Relaxed point defects in AuSeRb (Cmcm)

Each is one defect in a periodic cell, named by the atoms that it adds and removes. Nearby atoms may have rearranged, and its site needn't be the most stable one. Unless it was free, the lattice is the bulk crystal's, which may come from another functional.

Au in place of one Se atom (Au17Rb16Se15, charge -2, atomic moments summing to 0.5 μB), relaxed in r2SCAN+rVV10:
48
Lattice="6.7173 -8.349 -6.6884 6.7173 8.349 -6.6884 6.7173 -8.349 6.6884" pbc="T T T"
Se 10.1 -5.928 -8.416
Se 16.791 -5.925 -8.419
Rb 13.445 -5.341 -8.389
Rb 10.188 -1.071 -8.355
Se 10.069 2.422 -8.302
Se 13.426 -2.102 -8.096
Au 10.052 -4.18 -6.711
Au 13.429 -0.116 -6.645
Au 6.714 0.019 -6.636
Rb 9.894 -7.208 -5.016
Rb 16.995 -7.21 -5.017
Se 13.448 -6.69 -5.017
Au 6.728 -6.532 -5.023
Rb 13.432 -3.293 -5.021
Rb 6.716 -3.133 -5.02
Se 10.054 -2.426 -5.015
Rb 10.095 1.062 -5.016
Se 6.719 1.851 -5.019
Rb 6.716 5.763 -5.025
Au 13.435 -0.121 -3.397
Au 6.717 0.023 -3.398
Au 13.437 -8.417 -3.319
Au 3.385 -4.179 -3.319
Au 10.049 -4.18 -3.319
Au 6.697 -8.17 -2.925
Se 13.433 -2.108 -1.948
Rb 13.446 -13.553 -1.751
Se 6.715 -1.767 -1.753
Rb 9.94 -9.417 -1.671
Rb 3.231 -1.069 -1.674
Rb 10.201 -1.07 -1.674
Se 13.423 -10.118 -1.595
Se 10.094 -5.929 -1.616
Rb 13.439 -5.344 -1.647
Rb 6.723 -5.205 -1.599
Au 10.105 -12.527 -0.026
Au 3.353 -4.135 0.031
Au 10.084 -4.139 0.031
Au 6.721 -0.067 -0.027
Se 10.093 -10.776 1.673
Rb 10.06 -7.288 1.672
Se 6.719 -6.616 1.67
Rb 6.714 -3.141 1.668
Se 3.423 -2.33 1.671
Se 10.007 -2.335 1.673
Au 3.354 -4.134 3.312
Au 10.087 -4.139 3.314
Au 6.711 -8.167 6.254
